LuScMn3FeC4 (C2)

LuScMn3FeC4 was modelled from ScMn2C2 (Fddd; itself a constructed crystal) by replacing 50% of the Sc by Lu in an ordered pattern, then replacing 25% of the Mn by Fe in an ordered pattern.

Method
r2SCAN: meta-GGA DFT, gave the structure
HSE06: hybrid DFT, relaxed for itself
PBEsol: plane-wave DFT, relaxed for itself

Computing times, on virtual CPUs of a shared AMD EPYC server
Method | k-points | One run
r2SCAN | 8×8×8 | 3.1 min on 1 CPU
PBEsol | 8×8×8 | 2 min on 1 CPU
r2SCAN (second run) | 8×8×8 | 2 min on 1 CPU
HSE06 | 8×8×8 | 2.8 min on 8 CPUs
One run is the wall time to compute the 10-atom cell from scratch, at fixed geometry with those k-points, plus any analysis of its bands, orbitals and charges, which differs between methods.

The properties listed below are for a state with no moment on Fe or Mn. The formation energy's elemental references include diamond-cubic C and antiferromagnetic fcc Mn. HSE06 tends to make a metal's bands too wide and its moments too large, so a GGA is often nearer to measurement. The density of states is a broadened average over interpolated bands, and can be 20% or more from the value at the Fermi level itself.

Structure
The crystal is monoclinic (C2). Its primitive cell in fractional coordinates:
a, b, c = 5.923, 5.301, 5.072 Å; α, β, γ = 69.6°, 57.02°, 53.57°
C 0.0543 0.448 0.0516
C 0.1939 0.805 0.196
C 0.448 0.0543 0.4462
C 0.805 0.1939 0.805
Lu 0.7488 0.7488 0.7512
Sc 0.5006 0.5006 0.4994
Fe 0.1117 0.1117 0.3883
Mn 0.1382 0.1382 0.8618
Mn 0.3866 0.3866 0.1134
Mn 0.8629 0.8629 0.1371

Stability
At 0 K, the machine-learned potential MACE-MPA-0 finds it unstable, with imaginary vibration in a supercell of 80 atoms (down to 27i cm⁻¹). Its r2SCAN energy of mixing from LuScMn4C4 and LuScFe4C4 in the F222 structure is −7 meV/atom.

Properties
Property | r2SCAN | HSE06 | PBEsol
Formation energy (eV/atom) | −0.254 | 0.332 | −0.406
Volume per atom (Å³) | 10.74 | 10.57 | 10.59
Density of states within 0.4 eV of E_F (states/eV per atom) | 0.55 | 0.26 | 0.61

It has no band gap in r2SCAN, and the states at the Fermi level are mainly Mn d. It has none in HSE06 either.